Relaxed structures: AgAlO2

A uniaxial stress strained AgAlO2 along [11-20]. Positive strain is tensile. The atoms and the rest of the lattice relaxed, so that the only stress is the imposed one.

AgAlO2 (R-3m), relaxed in SCAN (VASP):
{"group": "R-3m", "cell": {"a": 2.875, "c": 18.311}, "sites": [["Ag", "3a", 0, 0, 0], ["Al", "3b", 0, 0, 0.5], ["O", "6c", 0, 0, 0.1148]]}

AgAlO2 (R-3m), -1.5% uniaxial strain along [11-20], relaxed in HSE06 (VASP):
{"group": "C2/m", "cell": {"a": 5.023, "b": 2.845, "c": 6.339, "beta": 105.18}, "sites": [["Ag", "2a", 0, 0, 0], ["Al", "2d", 0, 0.5, 0.5], ["O", "4i", 0.1146, 0, 0.3435]]}

AgAlO2 (R-3m), -1.5% uniaxial strain along [11-20], relaxed in PBEsol (VASP):
{"group": "C2/m", "cell": {"a": 5.011, "b": 2.839, "c": 6.322, "beta": 105.2}, "sites": [["Ag", "2a", 0, 0, 0], ["Al", "2d", 0, 0.5, 0.5], ["O", "4i", 0.1146, 0, 0.3424]]}

AgAlO2 (R-3m), -1.5% uniaxial strain along [11-20], relaxed in r2SCAN (VASP):
{"group": "C2/m", "cell": {"a": 5.007, "b": 2.836, "c": 6.355, "beta": 105.1}, "sites": [["Ag", "2a", 0, 0, 0], ["Al", "2d", 0, 0.5, 0.5], ["O", "4i", 0.1149, 0, 0.3439]]}

AgAlO2 (R-3m), -0.75% uniaxial strain along [11-20], relaxed in HSE06 (VASP):
{"group": "C2/m", "cell": {"a": 5.013, "b": 2.867, "c": 6.335, "beta": 105.23}, "sites": [["Ag", "2a", 0, 0, 0], ["Al", "2d", 0, 0.5, 0.5], ["O", "4i", 0.1146, 0, 0.3437]]}

AgAlO2 (R-3m), -0.75% uniaxial strain along [11-20], relaxed in PBEsol (VASP):
{"group": "C2/m", "cell": {"a": 5.002, "b": 2.86, "c": 6.317, "beta": 105.24}, "sites": [["Ag", "2a", 0, 0, 0], ["Al", "2d", 0, 0.5, 0.5], ["O", "4i", 0.1144, 0, 0.3426]]}

AgAlO2 (R-3m), -0.75% uniaxial strain along [11-20], relaxed in r2SCAN (VASP):
{"group": "C2/m", "cell": {"a": 4.997, "b": 2.858, "c": 6.352, "beta": 105.14}, "sites": [["Ag", "2a", 0, 0, 0], ["Al", "2d", 0, 0.5, 0.5], ["O", "4i", 0.1148, 0, 0.3441]]}

AgAlO2 (R-3m), +0.75% uniaxial strain along [11-20], relaxed in HSE06 (VASP):
{"group": "C2/m", "cell": {"a": 4.993, "b": 2.91, "c": 6.329, "beta": 105.32}, "sites": [["Ag", "2a", 0, 0, 0], ["Al", "2d", 0, 0.5, 0.5], ["O", "4i", 0.1147, 0, 0.3442]]}

AgAlO2 (R-3m), +0.75% uniaxial strain along [11-20], relaxed in PBEsol (VASP):
{"group": "C2/m", "cell": {"a": 4.982, "b": 2.904, "c": 6.31, "beta": 105.33}, "sites": [["Ag", "2a", 0, 0, 0], ["Al", "2d", 0, 0.5, 0.5], ["O", "4i", 0.1141, 0, 0.3431]]}

AgAlO2 (R-3m), +0.75% uniaxial strain along [11-20], relaxed in r2SCAN (VASP):
{"group": "C2/m", "cell": {"a": 4.978, "b": 2.901, "c": 6.345, "beta": 105.22}, "sites": [["Ag", "2a", 0, 0, 0], ["Al", "2d", 0, 0.5, 0.5], ["O", "4i", 0.1147, 0, 0.3445]]}

AgAlO2 (R-3m), +1.5% uniaxial strain along [11-20], relaxed in HSE06 (VASP):
{"group": "C2/m", "cell": {"a": 4.983, "b": 2.932, "c": 6.326, "beta": 105.36}, "sites": [["Ag", "2a", 0, 0, 0], ["Al", "2d", 0, 0.5, 0.5], ["O", "4i", 0.1147, 0, 0.3444]]}

AgAlO2 (R-3m), +1.5% uniaxial strain along [11-20], relaxed in PBEsol (VASP):
{"group": "C2/m", "cell": {"a": 4.973, "b": 2.925, "c": 6.306, "beta": 105.37}, "sites": [["Ag", "2a", 0, 0, 0], ["Al", "2d", 0, 0.5, 0.5], ["O", "4i", 0.114, 0, 0.3433]]}

AgAlO2 (R-3m), +1.5% uniaxial strain along [11-20], relaxed in r2SCAN (VASP):
{"group": "C2/m", "cell": {"a": 4.968, "b": 2.923, "c": 6.341, "beta": 105.26}, "sites": [["Ag", "2a", 0, 0, 0], ["Al", "2d", 0, 0.5, 0.5], ["O", "4i", 0.1147, 0, 0.3447]]}

AgAlO2 (R-3m), +1.5% uniaxial strain along [11-20], relaxed in SCAN (VASP):
{"group": "C2/m", "cell": {"a": 4.961, "b": 2.918, "c": 6.322, "beta": 105.41}, "sites": [["Ag", "2a", 0, 0, 0], ["Al", "2d", 0, 0.5, 0.5], ["O", "4i", 0.1143, 0, 0.3448]]}

AgAlO2 (R-3m), +1.5% uniaxial strain along [11-20], other dimensions held, relaxed in HSE06 (VASP):
{"group": "C2/m", "cell": {"a": 5.003, "b": 2.932, "c": 6.332, "beta": 105.27}, "sites": [["Ag", "2a", 0, 0, 0], ["Al", "2d", 0, 0.5, 0.5], ["O", "4i", 0.1152, 0, 0.3445]]}

AgAlO2 (R-3m), +1.5% uniaxial strain along [11-20], other dimensions held, relaxed in PBEsol (VASP):
{"group": "C2/m", "cell": {"a": 4.992, "b": 2.925, "c": 6.313, "beta": 105.28}, "sites": [["Ag", "2a", 0, 0, 0], ["Al", "2d", 0, 0.5, 0.5], ["O", "4i", 0.1145, 0, 0.3434]]}

AgAlO2 (R-3m), +1.5% uniaxial strain along [11-20], other dimensions held, relaxed in r2SCAN (VASP):
{"group": "C2/m", "cell": {"a": 4.987, "b": 2.923, "c": 6.349, "beta": 105.18}, "sites": [["Ag", "2a", 0, 0, 0], ["Al", "2d", 0, 0.5, 0.5], ["O", "4i", 0.1152, 0, 0.3449]]}
